Relaxed structures from a DFT study of a free-standing (111) film of 8 cation layers cut from polar orthorhombic (Pca21) HfO2; polar axis c, in-plane lattice relaxed, with areas as cut, bare

They can include metastable forms, forms that only their symmetry keeps from distorting, and reference structures, such as a clean host or a free molecule. Many lattices were held, and may come from another functional. Learned potentials proposed many of the starting structures, and made any amorphous part.

A film (32 Hf and 64 O atoms), relaxed in r2SCAN+rVV10 with the lattice free:
96
Lattice="7.0766 0.0042 0 3.5256 6.2758 0 0 0 36.9" pbc="T T F"
O 1.036 0.038 6.986
O 8.61 5.71 7.084
O 3.527 2.523 7.205
O 6.858 2.555 7.616
Hf 3.432 4.903 7.863
Hf 5.105 1.391 8.003
Hf 1.777 1.638 7.954
Hf 7.171 4.574 8.208
O 3.324 0.313 8.668
O 8.938 3.696 8.768
O 5.143 4.374 8.8
O 6.412 0.121 9.148
O 4.645 2.033 9.895
O 1.537 1.461 9.978
O 7.165 4.582 10.28
Hf 3.44 0.5 10.826
Hf 5.311 3.696 10.919
O 3.352 4.452 10.949
Hf 8.745 3.346 11.018
Hf 7.087 0.287 11.115
O 6.865 2.312 11.592
O 5.391 5.725 11.668
O 5.123 0.13 11.801
O 2.872 2.035 12.084
O 8.158 4.026 12.877
O 5.072 3.459 12.958
O 7.151 0.283 13.263
Hf 6.953 2.48 13.782
O 3.341 0.149 13.921
Hf 8.842 5.675 13.908
Hf 5.173 5.335 14.005
Hf 3.531 2.257 14.082
O 5.377 1.435 14.642
O 3.306 4.277 14.577
O 1.565 2.099 14.76
O 6.389 4.011 15.063
O 8.595 5.442 15.937
O 4.6 5.994 15.862
O 3.589 2.251 16.232
Hf 3.393 4.449 16.764
Hf 1.758 1.374 16.883
O 6.861 2.122 16.895
Hf 5.166 1.039 16.982
Hf 7.045 4.232 17.051
O 8.892 3.411 17.614
O 6.822 6.252 17.55
O 5.083 4.068 17.736
O 9.905 5.987 18.042
O 4.592 1.693 18.837
O 1.51 1.139 18.911
O 7.106 4.225 19.206
Hf 3.384 0.146 19.734
Hf 5.276 3.348 19.857
O 3.301 4.092 19.869
Hf 8.68 3.016 19.961
Hf 10.561 6.209 20.032
O 6.812 1.951 20.531
O 5.333 5.382 20.589
O 8.597 6.04 20.712
O 2.824 1.681 21.012
O 8.105 3.668 21.816
O 5.03 3.117 21.887
O 3.545 6.195 22.185
Hf 6.897 2.128 22.725
Hf 8.792 5.325 22.837
Hf 5.122 4.983 22.931
O 6.816 6.066 22.851
Hf 3.48 1.903 22.992
O 3.246 3.918 23.492
O 5.316 1.08 23.553
O 1.518 1.727 23.678
O 6.34 3.667 24
O 4.529 5.62 24.788
O 8.566 5.083 24.876
O 3.543 1.922 25.152
Hf 3.332 4.083 25.676
Hf 1.707 1.006 25.778
O 6.799 1.775 25.803
Hf 5.094 0.697 25.934
Hf 7.011 3.905 26.001
O 6.752 5.915 26.447
O 1.763 3.039 26.553
O 5.034 3.691 26.675
O 9.862 5.63 26.971
O 1.409 0.774 27.782
O 4.538 1.333 27.777
O 7.059 3.927 28.142
Hf 5.211 3.091 28.694
Hf 1.521 2.528 28.801
O 3.208 3.721 28.791
Hf 6.84 6.126 28.815
Hf 3.299 5.871 28.927
O 6.708 1.754 29.458
O 5.154 5.048 29.502
O 8.56 5.638 29.674
O 2.693 1.37 29.914
